Relaxed structures from a DFT study of the C vacancy at the Si core of the basal 30° Shockley partial in SiC (P63mc)

They can include metastable forms and reference structures, such as a clean host or a free molecule. Learned potentials proposed many of the starting structures, and made any amorphous part.

The defect in the dipole's cell (C447Si448, charge -1, net moment 1 μB), relaxed in r2SCAN:
895
Lattice="19.1785 -20.1684 -0.681 18.2296 20.1684 0.7312 0 0 12.3107" pbc="T T T"
Si 11.869 0.265 0.047
Si 17.148 0.311 0.033
Si 20.822 -2.199 0.133
C 15.396 -0.33 0.088
Si 27.69 0.486 0.104
C 17.268 -17.955 0.195
Si 20.833 -17.332 0.195
C 20.897 -5.353 0.238
Si 19.107 -4.728 0.228
C 19.053 -2.833 0.159
C 24.44 -2.796 0.177
Si 15.492 -2.219 0.194
Si 26.231 -2.119 0.174
C 15.551 -15.434 0.296
C 20.887 -15.441 0.25
Si 19.111 -14.81 0.264
C 19.141 -12.913 0.295
C 24.502 -12.925 0.311
Si 15.583 -12.291 0.333
Si 20.925 -12.289 0.292
C 15.592 -10.405 0.33
C 20.932 -10.398 0.301
Si 17.369 -9.773 0.305
Si 22.714 -9.76 0.319
C 17.362 -7.88 0.285
C 22.706 -7.86 0.31
Si 15.583 -7.262 0.301
Si 20.919 -7.243 0.28
C 15.562 -5.376 0.273
C 26.285 -5.286 0.339
Si 13.782 -4.757 0.313
Si 24.479 -4.687 0.267
C 13.742 -2.863 0.277
Si 10.25 -2.319 0.338
C 13.805 -12.904 0.376
C 10.257 -10.392 0.435
C 26.289 -10.4 0.376
Si 12.037 -9.778 0.383
Si 28.071 -9.76 0.441
C 12.033 -7.894 0.361
Si 10.253 -7.288 0.421
Si 26.287 -7.198 0.378
C 10.249 -5.415 0.423
C 28.067 -7.848 0.461
Si 8.479 -4.786 0.497
Si 29.873 -4.631 0.492
C 8.486 -2.907 0.535
C 29.909 -2.688 0.526
C 31.653 -5.322 0.577
Si 4.997 -2.222 0.648
Si 8.667 0.248 0.591
C 3.22 -2.844 0.662
Si 31.727 -2.147 0.66
C 5.073 -0.327 0.747
C 31.826 -0.263 0.826
Si 3.323 0.313 0.775
Si 35.413 0.322 0.834
Si 30.04 0.448 0.925
C 3.425 2.203 0.872
Si 7.05 2.789 0.936
C 8.847 2.116 0.988
Si 33.732 2.844 0.969
C 7.09 4.686 0.993
Si 5.303 5.34 0.963
Si 7.112 7.865 1.036
C 30.211 2.319 1.093
Si 10.698 5.299 1.119
Si 32.014 5.371 1.086
C 10.69 7.214 1.119
Si 28.475 2.985 1.178
C 28.485 4.84 1.186
C 26.706 7.299 1.242
Si 12.472 7.857 1.201
Si 28.487 7.901 1.184
C 12.463 9.758 1.208
Si 24.927 10.397 1.232
C 24.929 12.279 1.226
Si 12.461 12.944 1.234
C 24.998 2.252 1.338
C 12.498 4.685 1.257
C 23.183 4.752 1.332
Si 16.079 5.35 1.328
Si 21.407 5.371 1.348
Si 26.708 5.42 1.255
C 16.053 7.247 1.282
C 21.384 7.264 1.313
Si 17.829 7.877 1.304
Si 23.155 7.894 1.289
C 17.818 9.766 1.291
C 23.15 9.775 1.269
Si 14.245 10.398 1.255
Si 19.597 10.399 1.292
C 14.245 12.301 1.273
C 19.603 12.293 1.298
Si 17.825 12.917 1.304
Si 23.158 12.907 1.271
C 17.851 14.806 1.333
C 23.174 14.791 1.3
Si 16.077 15.443 1.328
Si 21.409 15.431 1.334
C 14.341 2.19 1.423
C 19.707 2.215 1.434
Si 12.525 2.787 1.353
Si 17.921 2.836 1.43
Si 23.229 2.861 1.384
C 17.866 4.726 1.361
C 16.13 17.337 1.39
Si 17.917 17.966 1.41
C 23.347 -0.294 1.538
Si 19.811 0.319 1.538
Si 25.095 0.353 1.452
C 17.999 19.861 1.493
C 18.06 -0.322 1.577
Si 14.453 0.298 1.601
C 19.93 -17.958 1.72
Si 18.163 -17.329 1.741
C 16.394 -2.846 1.733
C 21.732 -2.821 1.692
Si 18.152 -2.21 1.686
Si 23.509 -2.177 1.682
C 12.663 -0.352 1.695
C 18.215 -15.439 1.798
Si 16.443 -14.807 1.834
Si 21.791 -14.814 1.798
C 21.819 -12.915 1.828
Si 18.25 -12.291 1.839
Si 23.606 -12.291 1.848
C 18.26 -10.402 1.842
Si 20.039 -9.767 1.837
C 14.695 -7.881 1.85
C 20.031 -7.872 1.821
Si 18.248 -7.253 1.816
C 18.225 -5.365 1.779
C 23.583 -5.333 1.809
Si 16.442 -4.74 1.793
Si 21.785 -4.715 1.77
C 27.2 -2.705 1.802
Si 12.829 -2.235 1.808
C 16.47 -12.912 1.863
Si 12.924 -12.277 1.927
C 12.928 -10.398 1.915
C 23.61 -10.394 1.864
Si 14.703 -9.773 1.872
Si 25.394 -9.754 1.905
C 25.389 -7.843 1.906
Si 12.913 -7.268 1.887
Si 23.599 -7.226 1.852
C 12.894 -5.38 1.869
Si 11.114 -4.76 1.946
Si 27.189 -4.632 1.886
Si 9.365 -9.777 1.982
C 9.362 -7.9 1.966
Si 7.589 -7.278 2.025
Si 28.966 -7.2 2.011
C 7.598 -5.401 2.046
C 28.977 -5.286 2.015
C 11.067 -2.833 1.951
Si 5.838 -4.751 2.104
Si 32.57 -4.702 2.138
Si 7.665 -2.259 2.116
Si 29.038 -2.1 2.105
C 5.876 -2.856 2.162
C 32.619 -2.805 2.201
Si 2.345 -2.208 2.212
C 7.826 -0.367 2.194
Si 34.419 -2.192 2.252
C 2.418 -0.313 2.29
Si 0.663 0.319 2.312
Si 6.025 0.288 2.275
C 34.505 -0.298 2.357
Si 32.732 0.342 2.391
Si 27.61 0.565 2.427
C 6.125 2.175 2.442
Si 4.343 2.821 2.428
C 29.26 -0.256 2.518
C 32.844 2.23 2.51
C 4.394 4.714 2.486
Si 9.781 2.728 2.618
Si 31.096 2.889 2.608
C 9.791 4.647 2.623
C 31.131 4.774 2.646
Si 8.001 5.312 2.556
C 8.008 7.224 2.58
Si 9.793 7.854 2.646
C 27.613 2.39 2.746
Si 29.371 5.424 2.716
C 29.376 7.301 2.718
C 9.787 9.76 2.669
Si 11.568 10.402 2.736
Si 25.849 2.923 2.846
C 25.824 4.797 2.815
Si 13.396 5.331 2.797
C 13.375 7.233 2.756
C 24.042 7.283 2.828
Si 15.154 7.869 2.807
Si 20.495 7.884 2.848
Si 25.817 7.902 2.786
C 15.142 9.763 2.801
C 20.486 9.77 2.83
C 25.815 9.778 2.765
Si 16.924 10.398 2.825
Si 22.263 10.401 2.812
C 11.567 12.311 2.758
C 16.928 12.295 2.837
C 22.267 12.29 2.812
Si 15.147 12.924 2.822
Si 20.495 12.915 2.838
C 15.17 14.816 2.849
C 11.607 2.136 2.896
C 22.356 2.23 2.941
C 15.191 4.714 2.867
C 20.527 4.736 2.899
Si 18.747 5.361 2.892
Si 24.054 5.397 2.855
C 18.721 7.255 2.85
C 20.516 14.802 2.867
Si 18.747 15.437 2.881
C 18.794 17.331 2.938
C 26.031 -0.249 3.028
C 17.038 2.206 2.978
Si 15.241 2.824 2.951
Si 20.579 2.846 2.959
C 15.404 -0.334 3.133
C 20.699 -0.311 3.098
Si 17.152 0.31 3.091
Si 22.449 0.333 3.053
C 19.05 -2.834 3.239
Si 20.817 -2.199 3.212
C 17.27 -17.955 3.273
Si 20.834 -17.333 3.271
C 20.888 -15.442 3.327
Si 19.111 -14.81 3.341
C 15.563 -5.377 3.347
C 20.896 -5.353 3.317
Si 19.106 -4.729 3.307
Si 24.479 -4.686 3.345
C 13.743 -2.868 3.334
C 24.444 -2.788 3.257
Si 15.492 -2.223 3.259
Si 26.232 -2.113 3.275
Si 11.793 0.255 3.295
C 15.554 -15.432 3.376
C 19.141 -12.914 3.372
C 24.5 -12.922 3.389
Si 15.585 -12.288 3.412
Si 20.925 -12.289 3.369
C 15.594 -10.403 3.406
C 20.932 -10.398 3.379
Si 17.369 -9.772 3.382
Si 22.714 -9.762 3.396
C 12.034 -7.894 3.438
C 17.362 -7.879 3.361
C 22.705 -7.862 3.387
Si 15.583 -7.262 3.378
Si 20.919 -7.243 3.358
C 26.282 -5.294 3.418
Si 13.783 -4.759 3.386
C 13.808 -12.897 3.46
C 10.257 -10.389 3.515
C 26.289 -10.4 3.453
Si 12.037 -9.777 3.46
Si 28.072 -9.759 3.515
C 28.068 -7.845 3.533
Si 10.253 -7.289 3.49
Si 26.285 -7.203 3.454
C 10.248 -5.417 3.494
Si 8.476 -4.792 3.586
Si 29.889 -4.68 3.596
C 8.474 -2.917 3.646
Si 10.229 -2.317 3.598
C 31.669 -5.341 3.655
C 3.221 -2.844 3.733
C 29.93 -2.787 3.653
Si 4.999 -2.221 3.717
Si 31.741 -2.174 3.755
C 5.083 -0.326 3.79
Si 3.328 0.312 3.831
Si 8.594 0.263 3.84
C 31.86 -0.284 3.935
Si 35.414 0.323 3.908
C 3.427 2.203 3.946
Si 30.102 0.366 4.032
Si 7.036 2.804 4.021
Si 33.738 2.846 4.05
Si 5.299 5.345 4.041
C 8.812 2.139 4.084
C 30.207 2.254 4.144
C 7.082 4.696 4.072
Si 7.111 7.864 4.113
C 10.218 -0.507 4.16
Si 10.7 5.299 4.193
Si 32.02 5.382 4.172
C 10.691 7.214 4.194
Si 28.475 2.936 4.26
C 12.503 4.689 4.327
C 28.487 4.813 4.268
Si 26.713 5.416 4.334
C 26.709 7.297 4.32
Si 12.473 7.857 4.277
Si 28.488 7.906 4.264
C 12.464 9.757 4.284
C 23.15 9.777 4.347
Si 14.247 10.395 4.333
Si 24.927 10.399 4.311
C 24.929 12.281 4.303
Si 12.469 12.934 4.312
Si 23.159 12.908 4.346
C 24.993 2.263 4.41
Si 12.538 2.797 4.425
C 17.864 4.725 4.439
C 23.181 4.755 4.409
Si 16.077 5.349 4.405
Si 21.405 5.372 4.426
C 16.052 7.246 4.359
C 21.384 7.265 4.39
Si 17.828 7.877 4.381
Si 23.154 7.896 4.368
C 17.817 9.766 4.367
Si 19.596 10.399 4.37
C 14.251 12.295 4.351
C 19.602 12.293 4.376
Si 17.825 12.917 4.381
C 17.85 14.806 4.41
C 23.174 14.792 4.373
Si 16.076 15.443 4.404
Si 21.409 15.432 4.409
Si 25.103 0.367 4.522
C 14.358 2.191 4.495
C 19.703 2.215 4.513
Si 17.917 2.835 4.509
Si 23.224 2.865 4.459
C 16.129 17.337 4.462
Si 17.918 17.966 4.486
C 23.354 -0.29 4.6
Si 19.798 0.319 4.619
C 17.999 19.86 4.569
C 18.041 -0.32 4.658
Si 14.538 0.297 4.664
C 19.934 -17.96 4.797
Si 18.165 -17.331 4.82
Si 21.784 -4.716 4.847
C 16.383 -2.843 4.812
C 21.731 -2.821 4.769
Si 18.144 -2.209 4.765
Si 23.505 -2.174 4.759
C 12.848 -0.367 4.752
C 18.216 -15.44 4.877
Si 16.444 -14.808 4.914
Si 21.788 -14.811 4.876
C 16.47 -12.913 4.943
C 21.817 -12.914 4.906
Si 18.251 -12.291 4.917
Si 23.606 -12.292 4.926
C 18.259 -10.402 4.92
C 23.61 -10.396 4.942
Si 20.038 -9.768 4.915
C 14.706 -7.895 4.928
C 20.029 -7.872 4.899
Si 18.246 -7.253 4.894
Si 23.598 -7.229 4.928
C 12.928 -5.42 4.947
C 18.222 -5.364 4.858
C 23.581 -5.335 4.884
Si 16.437 -4.738 4.872
C 27.195 -2.729 4.883
Si 12.874 -2.262 4.882
Si 12.925 -12.278 5.008
C 12.929 -10.398 4.994
Si 14.707 -9.779 4.951
Si 25.394 -9.757 4.982
C 9.365 -7.892 5.046
C 25.388 -7.847 4.983
Si 12.93 -7.288 4.965
Si 11.154 -4.839 5.02
Si 27.187 -4.653 4.965
C 11.167 -3.009 5.021
Si 9.366 -9.774 5.062
Si 7.588 -7.28 5.105
Si 28.964 -7.219 5.092
C 7.59 -5.406 5.127
C 28.972 -5.319 5.101
Si 5.828 -4.757 5.183
Si 32.581 -4.719 5.218
C 5.843 -2.87 5.241
Si 7.601 -2.251 5.198
Si 29.023 -2.14 5.193
C 32.638 -2.827 5.281
Si 2.353 -2.208 5.288
Si 34.432 -2.2 5.33
C 7.615 -0.357 5.295
C 2.439 -0.313 5.365
C 34.53 -0.306 5.436
Si 0.674 0.318 5.388
Si 5.928 0.303 5.366
C 29.163 -0.262 5.533
Si 32.774 0.33 5.47
C 6.101 2.189 5.523
Si 4.332 2.832 5.508
C 32.85 2.22 5.586
C 4.388 4.721 5.564
Si 8.002 5.312 5.633
Si 9.8 2.741 5.685
Si 31.096 2.861 5.671
C 9.797 4.654 5.699
C 31.128 4.751 5.716
C 8.008 7.223 5.657
Si 9.793 7.852 5.723
C 9.787 9.757 5.745
C 27.59 2.374 5.804
Si 29.373 5.419 5.787
C 13.374 7.23 5.834
C 29.378 7.297 5.793
C 25.816 9.778 5.843
Si 11.569 10.397 5.813
C 11.569 12.302 5.835
C 10.245 -0.515 5.9
Si 25.838 2.926 5.918
C 15.19 4.713 5.948
C 25.822 4.798 5.892
Si 13.394 5.327 5.878
Si 24.053 5.398 5.933
C 18.721 7.255 5.928
C 24.042 7.284 5.905
Si 15.154 7.867 5.885
Si 20.495 7.884 5.926
Si 25.819 7.902 5.864
C 15.143 9.759 5.878
C 20.486 9.77 5.908
Si 16.925 10.395 5.903
Si 22.263 10.402 5.89
C 16.932 12.291 5.915
C 22.269 12.292 5.89
Si 15.152 12.918 5.899
Si 20.495 12.915 5.915
C 15.179 14.808 5.927
C 20.518 14.802 5.944
C 11.638 2.155 5.955
C 22.358 2.229 6.019
Si 15.237 2.823 6.032
Si 20.58 2.846 6.037
C 20.528 4.736 5.976
Si 18.748 5.36 5.97
Si 18.749 15.437 5.958
C 18.799 17.332 6.014
C 25.947 -0.284 6.063
Si 22.456 0.334 6.124
C 17.036 2.206 6.061
C 15.396 -0.33 6.244
C 20.704 -0.312 6.171
Si 11.869 0.265 6.202
Si 17.147 0.311 6.189
Si 27.594 0.551 6.159
C 19.05 -2.834 6.314
C 24.429 -2.801 6.334
Si 15.492 -2.22 6.35
Si 20.817 -2.2 6.288
Si 26.21 -2.139 6.345
C 17.27 -17.958 6.351
Si 20.833 -17.333 6.351
C 20.887 -15.442 6.406
Si 19.112 -14.81 6.42
Si 20.925 -12.29 6.448
C 17.361 -7.881 6.44
Si 20.919 -7.244 6.435
C 15.562 -5.376 6.429
C 20.896 -5.354 6.394
Si 19.106 -4.729 6.384
Si 24.473 -4.696 6.423
C 13.742 -2.863 6.432
C 15.552 -15.44 6.455
C 13.804 -12.915 6.538
C 19.141 -12.914 6.45
C 24.501 -12.926 6.467
Si 15.582 -12.295 6.491
C 15.591 -10.407 6.486
C 20.932 -10.398 6.457
C 26.287 -10.404 6.531
Si 12.036 -9.778 6.54
Si 17.368 -9.775 6.46
Si 22.714 -9.762 6.474
C 12.033 -7.894 6.517
C 22.706 -7.862 6.465
Si 15.582 -7.263 6.457
Si 26.284 -7.211 6.533
C 26.278 -5.304 6.495
Si 13.782 -4.757 6.469
Si 10.25 -2.319 6.493
C 10.257 -10.395 6.592
Si 28.07 -9.767 6.594
C 28.065 -7.859 6.612
Si 10.253 -7.288 6.577
C 10.249 -5.415 6.579
C 31.674 -5.356 6.732
Si 8.479 -4.786 6.652
Si 29.894 -4.704 6.671
C 8.486 -2.907 6.691
C 29.944 -2.813 6.713
Si 8.667 0.248 6.746
C 3.219 -2.845 6.817
Si 4.997 -2.222 6.803
Si 31.756 -2.198 6.826
C 5.073 -0.327 6.902
Si 3.323 0.312 6.93
C 31.885 -0.305 6.986
Si 35.426 0.319 6.987
C 3.425 2.203 7.027
Si 30.143 0.329 7.082
C 8.847 2.115 7.143
Si 7.05 2.788 7.091
Si 33.735 2.838 7.131
C 7.09 4.686 7.148
Si 5.302 5.339 7.118
C 30.201 2.227 7.207
Si 7.111 7.862 7.191
Si 28.481 2.959 7.326
C 28.491 4.819 7.339
Si 10.698 5.299 7.274
Si 32.012 5.355 7.254
C 10.689 7.213 7.273
Si 28.489 7.897 7.343
C 12.498 4.685 7.412
Si 26.713 5.414 7.412
C 16.053 7.246 7.436
C 26.709 7.294 7.398
Si 12.472 7.855 7.356
Si 23.156 7.894 7.446
C 12.464 9.754 7.362
C 17.818 9.765 7.445
C 23.149 9.775 7.425
Si 14.249 10.391 7.41
Si 19.597 10.398 7.448
Si 24.927 10.396 7.389
C 14.254 12.289 7.428
C 24.928 12.279 7.382
Si 12.472 12.923 7.39
Si 23.158 12.907 7.427
C 24.999 2.251 7.488
Si 12.525 2.787 7.509
Si 23.227 2.862 7.539
C 17.866 4.726 7.516
C 23.183 4.752 7.487
Si 16.079 5.35 7.483
Si 21.407 5.371 7.504
C 21.384 7.264 7.468
Si 17.829 7.876 7.459
C 19.604 12.292 7.453
Si 17.828 12.915 7.459
C 17.854 14.804 7.487
C 23.174 14.791 7.455
Si 16.082 15.438 7.482
Si 21.409 15.431 7.489
C 16.139 17.332 7.54
Si 25.079 0.35 7.609
C 14.341 2.19 7.579
C 19.707 2.215 7.591
Si 17.92 2.836 7.586
Si 17.924 17.964 7.563
C 18.008 19.859 7.644
C 18.06 -0.322 7.734
C 23.343 -0.298 7.688
Si 19.81 0.32 7.697
C 21.727 -2.823 7.847
Si 18.151 -2.21 7.842
Si 23.5 -2.182 7.841
Si 14.453 0.298 7.757
C 19.931 -17.96 7.876
Si 18.164 -17.331 7.898
C 18.225 -5.365 7.935
Si 16.442 -4.74 7.949
Si 21.783 -4.717 7.926
C 16.394 -2.847 7.889
C 27.201 -2.733 7.949
C 12.663 -0.352 7.85
C 18.216 -15.441 7.954
Si 16.444 -14.81 7.991
Si 21.791 -14.815 7.953
C 16.472 -12.916 8.019
C 21.819 -12.916 7.984
Si 18.251 -12.292 7.995
Si 23.606 -12.293 8.003
C 18.26 -10.403 7.997
C 23.609 -10.396 8.019
Si 14.701 -9.776 8.028
Si 20.038 -9.768 7.993
C 14.694 -7.883 8.005
C 20.03 -7.872 7.977
Si 12.913 -7.269 8.043
Si 18.248 -7.254 7.972
Si 23.598 -7.229 8.008
C 12.894 -5.381 8.025
C 23.58 -5.336 7.965
Si 27.188 -4.659 8.039
Si 12.829 -2.235 7.964
Si 12.922 -12.284 8.084
C 12.926 -10.403 8.07
Si 9.364 -9.779 8.138
Si 25.394 -9.758 8.061
C 9.362 -7.901 8.122
C 25.387 -7.849 8.063
Si 11.114 -4.76 8.101
C 11.067 -2.832 8.107
Si 7.589 -7.278 8.181
Si 28.963 -7.228 8.168
C 7.598 -5.402 8.202
C 28.971 -5.335 8.173
Si 5.838 -4.751 8.26
Si 32.585 -4.731 8.295
C 5.876 -2.856 8.317
Si 7.664 -2.259 8.272
Si 29.057 -2.185 8.251
C 7.826 -0.367 8.35
C 32.651 -2.841 8.352
Si 2.346 -2.209 8.367
Si 34.438 -2.204 8.406
C 2.42 -0.314 8.446
Si 6.024 0.287 8.431
C 34.536 -0.311 8.509
Si 0.665 0.318 8.469
Si 32.772 0.314 8.55
Si 27.652 0.532 8.523
C 29.28 -0.329 8.6
C 6.125 2.175 8.598
Si 4.343 2.82 8.584
C 4.394 4.713 8.641
C 32.844 2.204 8.664
Si 8 5.311 8.712
C 8.007 7.222 8.735
Si 9.781 2.728 8.773
Si 31.072 2.798 8.772
C 9.791 4.646 8.778
C 31.118 4.713 8.803
Si 9.792 7.852 8.802
C 9.786 9.756 8.825
C 27.624 2.353 8.887
Si 29.369 5.396 8.876
C 13.375 7.232 8.911
C 29.377 7.282 8.874
Si 25.82 7.896 8.943
C 25.816 9.773 8.921
Si 11.569 10.394 8.892
C 11.57 12.297 8.914
Si 25.86 2.907 9
C 15.192 4.714 9.023
C 25.831 4.784 8.968
Si 13.396 5.33 8.953
Si 18.748 5.36 9.048
Si 24.059 5.391 9.011
C 18.722 7.255 9.006
C 24.045 7.278 8.983
Si 15.155 7.866 8.963
Si 20.495 7.883 9.004
C 15.144 9.758 8.957
C 20.486 9.769 8.986
Si 16.926 10.394 8.981
Si 22.263 10.4 8.968
C 16.934 12.289 8.993
C 22.268 12.289 8.968
Si 15.154 12.913 8.977
Si 20.495 12.914 8.993
C 15.184 14.802 9.005
C 20.517 14.801 9.022
Si 18.748 15.436 9.037
C 11.607 2.136 9.051
C 17.038 2.206 9.134
C 22.36 2.228 9.098
Si 15.241 2.824 9.107
Si 20.582 2.845 9.116
C 20.529 4.735 9.055
C 18.795 17.33 9.094
C 26.057 -0.252 9.151
Si 17.152 0.31 9.247
Si 22.457 0.332 9.213
C 15.404 -0.334 9.289
C 20.704 -0.311 9.254
C 17.268 -17.959 9.428
Si 20.834 -17.334 9.427
C 19.05 -2.834 9.395
C 24.442 -2.789 9.406
Si 15.493 -2.223 9.415
Si 20.818 -2.199 9.369
Si 26.235 -2.122 9.42
C 15.553 -15.438 9.529
C 20.888 -15.442 9.483
Si 19.112 -14.811 9.497
C 19.141 -12.914 9.528
C 24.499 -12.923 9.544
Si 20.925 -12.29 9.525
C 20.932 -10.398 9.534
Si 17.368 -9.774 9.537
C 17.362 -7.881 9.516
C 22.705 -7.862 9.544
Si 15.583 -7.263 9.534
Si 20.919 -7.244 9.514
C 15.563 -5.377 9.503
C 20.896 -5.354 9.473
Si 13.783 -4.759 9.541
Si 19.106 -4.729 9.463
Si 24.48 -4.687 9.5
C 13.743 -2.868 9.489
Si 11.793 0.255 9.451
C 13.806 -12.911 9.609
Si 15.583 -12.293 9.565
C 15.592 -10.407 9.561
C 26.288 -10.402 9.61
Si 12.036 -9.779 9.615
Si 22.714 -9.762 9.552
C 12.033 -7.895 9.593
Si 10.253 -7.289 9.645
Si 26.286 -7.207 9.611
C 10.248 -5.417 9.649
C 26.281 -5.301 9.571
C 10.256 -10.394 9.668
Si 28.071 -9.764 9.674
C 28.067 -7.855 9.694
Si 8.476 -4.792 9.741
Si 29.897 -4.716 9.74
C 31.68 -5.362 9.812
C 8.474 -2.917 9.801
C 29.961 -2.862 9.761
Si 10.229 -2.317 9.754
C 3.22 -2.844 9.889
Si 4.998 -2.221 9.873
Si 31.764 -2.217 9.894
C 5.082 -0.326 9.946
Si 3.327 0.312 9.988
Si 8.594 0.263 9.996
C 31.909 -0.334 10.061
Si 35.417 0.318 10.069
C 3.428 2.202 10.102
C 8.812 2.139 10.239
Si 7.036 2.804 10.176
Si 33.733 2.839 10.205
C 7.082 4.696 10.228
Si 5.299 5.344 10.196
C 10.218 -0.507 10.315
Si 30.099 0.123 10.256
C 30.181 2.13 10.329
Si 10.7 5.299 10.349
Si 32.014 5.361 10.321
Si 7.111 7.863 10.269
Si 28.479 2.875 10.427
C 28.489 4.773 10.425
C 10.69 7.213 10.35
Si 12.473 7.855 10.434
Si 28.488 7.898 10.418
C 12.465 9.754 10.442
C 12.503 4.689 10.483
Si 26.718 5.397 10.492
C 16.052 7.245 10.515
C 21.385 7.263 10.546
C 26.712 7.284 10.476
Si 17.828 7.875 10.537
Si 23.156 7.892 10.523
C 17.818 9.765 10.524
C 23.15 9.774 10.502
Si 14.249 10.39 10.489
Si 19.597 10.398 10.526
Si 24.927 10.397 10.465
C 14.256 12.287 10.506
C 19.603 12.292 10.532
C 24.929 12.28 10.458
Si 12.475 12.921 10.468
Si 17.827 12.915 10.537
Si 23.159 12.908 10.502
C 23.174 14.792 10.528
C 25.008 2.256 10.564
Si 12.538 2.797 10.58
Si 23.235 2.859 10.615
C 17.865 4.725 10.594
C 23.185 4.75 10.564
Si 16.077 5.349 10.561
Si 21.409 5.37 10.581
C 17.853 14.804 10.567
Si 16.08 15.438 10.562
Si 21.409 15.431 10.565
C 16.134 17.332 10.623
Si 17.92 17.964 10.644
Si 25.142 0.364 10.679
C 14.358 2.191 10.651
C 19.705 2.215 10.668
Si 17.918 2.834 10.664
C 18.002 19.858 10.727
C 18.043 -0.32 10.813
C 23.377 -0.289 10.752
Si 14.538 0.297 10.819
Si 19.802 0.319 10.775
C 21.736 -2.819 10.924
Si 18.145 -2.209 10.921
Si 23.514 -2.173 10.915
C 12.848 -0.367 10.907
C 19.933 -17.96 10.953
Si 18.164 -17.331 10.975
C 18.216 -15.44 11.031
Si 21.788 -14.811 11.032
Si 18.246 -7.253 11.049
C 18.222 -5.364 11.013
C 23.584 -5.334 11.04
Si 16.437 -4.738 11.027
Si 21.787 -4.714 11.003
C 16.383 -2.843 10.967
C 27.197 -2.712 11.004
Si 12.874 -2.262 11.038
Si 16.443 -14.809 11.066
C 16.47 -12.913 11.096
C 21.818 -12.913 11.062
Si 18.25 -12.291 11.072
Si 23.606 -12.292 11.082
C 12.928 -10.399 11.147
C 18.259 -10.402 11.075
C 23.61 -10.395 11.098
Si 14.706 -9.78 11.105
Si 20.038 -9.768 11.07
Si 25.394 -9.755 11.139
C 14.705 -7.895 11.083
C 20.029 -7.872 11.055
C 25.389 -7.844 11.142
Si 12.93 -7.289 11.12
Si 23.599 -7.226 11.084
C 12.928 -5.42 11.102
Si 27.195 -4.633 11.109
Si 12.923 -12.28 11.157
Si 9.366 -9.775 11.215
C 9.365 -7.893 11.2
Si 11.154 -4.839 11.175
C 11.167 -3.009 11.176
Si 29.057 -1.995 11.199
Si 7.588 -7.28 11.259
Si 28.964 -7.213 11.251
C 7.59 -5.406 11.282
C 28.971 -5.313 11.253
Si 5.828 -4.757 11.338
Si 32.579 -4.717 11.377
C 5.843 -2.87 11.397
C 32.634 -2.829 11.445
Si 7.601 -2.251 11.354
Si 2.353 -2.208 11.445
C 7.615 -0.357 11.45
Si 34.426 -2.199 11.488
C 2.437 -0.313 11.523
Si 0.672 0.317 11.546
Si 5.928 0.303 11.522
C 34.521 -0.305 11.596
Si 32.755 0.326 11.621
C 6.101 2.189 11.678
C 32.844 2.218 11.737
Si 4.332 2.832 11.664
C 4.388 4.721 11.72
Si 9.8 2.741 11.841
Si 31.08 2.842 11.828
Si 8.002 5.312 11.789
C 8.008 7.224 11.813
C 9.797 4.654 11.855
C 31.125 4.743 11.863
Si 29.37 5.41 11.937
C 29.377 7.292 11.945
Si 9.793 7.853 11.88
C 9.787 9.758 11.904
C 27.605 2.334 11.982
C 25.827 4.784 12.049
Si 13.394 5.327 12.034
C 13.374 7.23 11.991
Si 15.154 7.867 12.042
Si 25.819 7.899 12.017
C 15.143 9.76 12.036
C 25.816 9.777 11.996
Si 11.568 10.399 11.97
Si 22.263 10.401 12.045
C 11.567 12.305 11.992
C 22.268 12.291 12.045
C 10.245 -0.515 12.055
C 11.638 2.155 12.11
Si 25.856 2.902 12.082
C 15.19 4.713 12.104
C 20.53 4.735 12.131
Si 18.749 5.36 12.125
Si 24.058 5.391 12.088
C 18.722 7.255 12.083
C 24.044 7.28 12.061
Si 20.495 7.883 12.082
C 20.486 9.77 12.064
Si 16.925 10.395 12.059
C 16.931 12.291 12.071
Si 15.151 12.919 12.055
Si 20.495 12.915 12.071
C 15.178 14.808 12.084
C 20.518 14.802 12.1
Si 18.749 15.437 12.115
C 25.962 -0.278 12.23
C 17.036 2.206 12.216
C 22.364 2.228 12.173
Si 15.237 2.823 12.187
Si 20.584 2.845 12.191
C 18.798 17.332 12.173
C 20.712 -0.311 12.325
Si 22.47 0.332 12.279
